Computed properties of BaMnSnSb (Cmcm)

BaMnSnSb was built from BaCuSnSb (Cmcm; itself a constructed crystal) by replacing Cu by Mn.

Our DFT code relaxed the cell in r2SCAN, with our DFT code's soft PAW datasets, plane waves to 500 eV, Gaussian smearing of 0.1 eV. That geometry also served for PBEsol+SOC (VASP). A copy was also relaxed with the hybrid HSE06 (our DFT code) and PBEsol (our DFT code).

Computing times, on virtual CPUs of a shared AMD EPYC server
Method | k-points | One run
r2SCAN (our DFT code) | 7×7×7 | 2.5 min on 2 CPUs
PBEsol (our DFT code) | 7×7×7 | 2.4 min on 1 CPU
PBEsol+SOC (VASP) | 7×7×7 | not given
rMS-RPBEl (VASP) | 7×7×7 | not given
r2SCAN (our DFT code, second run) | 7×7×7 | 2.8 min on 6 CPUs
HSE06 (our DFT code) | 6×6×6 | 2.5 min on 16 CPUs
PBEsol+DMFT (w2dynamics) | 8×8×8 | not given
One run is the wall time to compute the 8-atom cell from scratch, at fixed geometry with those k-points, plus any analysis of its bands, orbitals and charges, which differs between methods. DMFT's k-points and times are for primitive cells, which can have fewer atoms, and one run covers its bands and all the iterations of its loop.

r2SCAN tends to overstate a metal's moments. The formation energy's elemental references include antiferromagnetic fcc Mn. HSE06 tends to make a metal's bands too wide and its moments too large, so a GGA is often nearer to measurement. The density of states is a broadened average over interpolated bands, and can be 20% or more from the value at the Fermi level itself. Bulk BaMnSnSb was computed with parallel spins. At its relaxed geometry under PBEsol, the lower of two antiparallel starts ends about 25 meV per magnetic atom higher, and no other order was tried. That test may not hold for r2SCAN, which finds much larger moments. A review of the runs doubts the density of states and spin moment per atom from PBEsol+SOC (VASP), as the result may owe much to the strain of another method's geometry.

{"space_group": "Cmcm (No. 63)", "abc_angstrom": [5.016, 18.68, 5.154], "angles": [90, 90, 90], "sites": [["Mn", "4c", 0, 0.3137, 0.25], ["Sn", "4c", 0, 0.7482, 0.25], ["Sb", "4c", 0, 0.4615, 0.25], ["Ba", "4c", 0, 0.1025, 0.25]]}

Property | r2SCAN | HSE06 | PBEsol | PBEsol+SOC
Formation energy (eV/atom) | −0.582 | −0.565 | −0.385 | n/a
Spin moment per atom (μB) | 1.05 | 1.14 | 0.72 | 0.95
Volume per atom (Å³) | 30.19 | 30.81 | 27.40 | n/a
Bulk modulus (GPa) | n/a | n/a | 50 | n/a
Density of states at E_F (states/eV per atom) | 0.48 | 0.26 | 0.54 | 0.75
Shear modulus (GPa) | n/a | n/a | 23 | n/a
Debye temperature from elasticity (K) | n/a | n/a | 206 | n/a

It has no band gap in r2SCAN. It has none in HSE06 either. Dynamical mean-field theory (PBEsol+DMFT in w2dynamics; U = 6 eV and J = 0.76 eV on Mn d; a static U of 2 eV on Sb p) describes the paramagnet at 600 K. Such results depend on U and J, and some true Mott insulators stay metals. The paramagnet is a metal whose carriers scatter strongly off the large moments of Mn, so no mass enhancement is given. It has unscreened d moments of up to 3.6 μB.

At 0 K, r2SCAN finds no imaginary vibration at the zone centre.